Relaxed point defects in CdZnSi2P4 (I-4)

Each is one defect in a periodic cell, named by the atoms that it adds and removes. Nearby atoms may have rearranged, and its site needn't be the most stable one. Unless it was free, the lattice is the bulk crystal's, which may come from another functional.

One interstitial Br atom (BrCd6P24Si12Zn6, charge -1), loosely relaxed in r2SCAN:
49
Lattice="2.7633 -8.29 -5.2562 2.7633 8.29 -5.2562 8.29 -2.7633 5.2562" pbc="T T T"
Zn 5.468 -2.825 -7.894
Zn 5.447 2.748 -7.878
Si 8.192 -0.05 -7.835
P 4.192 -4.392 -6.636
P 6.769 -1.292 -6.6
P 4.14 1.144 -6.647
Si 5.467 -0.029 -5.26
Si 5.437 -5.587 -5.217
Cd 8.278 -2.857 -5.232
Cd 13.69 -2.811 -5.238
Si 5.474 5.492 -5.208
Cd 8.136 2.864 -5.07
P 4.229 -6.903 -3.852
P 12.17 -4.334 -3.894
P 6.554 -4.157 -3.879
P 9.847 -1.358 -3.925
P 4.25 -1.337 -3.899
P 4.279 4.156 -3.855
P 6.639 1.284 -3.841
Br 9.211 -6.262 -3.243
Si 10.983 -2.833 -2.662
Zn 8.309 -0.011 -2.661
Si 5.428 -2.748 -2.637
Si 5.465 2.725 -2.582
Zn 8.259 5.499 -2.597
Zn 2.922 -0.157 -2.411
Zn 7.576 -5.117 -2.031
P 9.783 1.606 -1.606
P 9.576 -9.483 -1.41
P 4.003 -3.972 -1.358
P 6.923 -1.555 -1.421
P 6.971 3.89 -1.375
P 9.499 -3.867 -1.29
P 1.43 -1.575 -1.303
P 6.699 -7.147 -1.156
P 4.096 1.534 -1.241
Si 8.382 2.608 -0.166
Cd 11.035 -5.51 -0.122
Si 8.26 -8.29 -0.031
Cd 10.976 -0.053 0.028
Si 8.325 -2.596 0.063
Cd 5.571 0.004 0.115
P 8.188 0.466 0.454
P 9.535 -6.965 1.271
P 7.113 -3.997 1.331
P 3.932 -1.456 1.42
P 9.713 -1.718 1.59
Si 8.388 -5.45 2.478
Si 8.434 -0.184 2.575

One interstitial Br atom (BrCd6P24Si12Zn6, charge +1), relaxed in r2SCAN:
49
Lattice="2.7633 -8.29 -5.2562 2.7633 8.29 -5.2562 8.29 -2.7633 5.2562" pbc="T T T"
Zn 5.981 -1.988 -8.502
Zn 5.527 2.759 -7.878
P 4.199 1.199 -6.667
P 6.968 -1.154 -6.596
P 3.648 -4.795 -6.165
Cd 8.298 -2.835 -5.271
Si 5.523 0.012 -5.31
Si 11.01 -0.022 -5.252
Si 5.482 -5.712 -5.136
P 4.462 4.246 -4.109
P 12.164 -4.07 -4.012
P 6.706 -4.254 -3.942
P 4.339 -1.313 -3.947
P 9.759 -1.289 -3.892
P 6.703 1.325 -3.922
P 4.321 -6.975 -3.773
Zn 8.294 -5.517 -2.66
Si 5.555 -2.766 -2.709
Si 11.014 -2.707 -2.678
Zn 2.744 0.006 -2.701
Si 5.492 2.763 -2.68
Si 11.024 2.751 -2.652
Zn 8.181 5.389 -2.696
Si 5.649 -8.303 -2.578
Zn 8.241 0.034 -2.642
Br 2.385 4.199 -2.372
P 4.139 -3.96 -1.465
P 9.402 -9.649 -1.397
P 7.033 -7.044 -1.366
P 9.582 -3.94 -1.433
P 1.456 -1.557 -1.441
P 6.951 -1.555 -1.414
P 4.028 1.548 -1.413
P 9.584 1.566 -1.391
P 6.927 3.897 -1.39
Si 2.882 -2.7 -0.143
Cd 5.538 0.038 -0.052
Cd 11.037 -0.001 -0.07
Cd 5.511 -5.532 -0.027
Si 8.253 -2.766 -0.048
Si 8.281 2.74 -0.016
Cd 10.924 -5.404 0.069
P 7.076 -4.097 1.336
P 4.026 -1.436 1.328
P 9.45 -1.447 1.324
P 9.465 -7.006 1.392
P 7.083 1.442 1.389
Si 8.052 -0.203 2.601
Cd 8.32 -2.706 5.142

One interstitial Br atom (BrCd6P24Si12Zn6, atomic moments summing to 0.5 μB), loosely relaxed in r2SCAN:
49
Lattice="2.7633 -8.29 -5.2562 2.7633 8.29 -5.2562 8.29 -2.7633 5.2562" pbc="T T T"
Si 8.209 -0.039 -7.935
Zn 4.812 -2.37 -7.31
P 4.169 1.231 -6.681
P 6.742 -1.157 -6.604
P 3.944 -4.36 -6.406
Cd 8.264 -2.74 -5.363
Si 5.494 -5.503 -5.273
Si 10.976 -0.004 -5.276
Cd 8.216 2.771 -5.296
Si 5.517 0.088 -5.244
P 5.37 3.398 -4.667
P 6.775 -4.195 -3.972
P 4.301 -6.857 -3.928
P 12.079 -4.102 -3.867
P 4.324 -1.252 -3.918
P 9.755 -1.298 -3.913
P 6.876 1.14 -3.807
Br 3.369 4.713 -3.628
Si 5.623 -2.692 -2.771
Zn 2.757 -5.509 -2.692
Zn 8.22 -5.524 -2.618
Si 10.928 -2.703 -2.643
Zn 2.73 -0.003 -2.612
Si 5.68 2.61 -2.621
Si 10.979 2.755 -2.612
Zn 8.234 5.492 -2.643
Zn 8.361 -0.079 -2.528
P 4.208 -3.902 -1.608
P 9.523 -9.548 -1.354
P 6.89 -7.121 -1.406
P 9.517 -3.931 -1.361
P 1.427 -1.594 -1.391
P 4.036 1.602 -1.416
P 6.962 3.937 -1.363
P 6.937 -1.526 -1.337
P 9.548 1.584 -1.333
Si 2.889 -2.808 -0.178
Cd 10.898 -0.114 -0.081
Si 8.209 -2.76 0.031
Cd 5.419 0.011 0.013
Cd 11.028 5.472 0.009
Si 8.211 2.745 0.051
Cd 10.872 -5.413 0.163
P 9.384 -6.987 1.399
P 7.017 -4.105 1.371
P 3.901 -1.511 1.366
P 9.42 -1.458 1.429
P 7.007 1.427 1.408
Si 8.191 -0.019 2.679
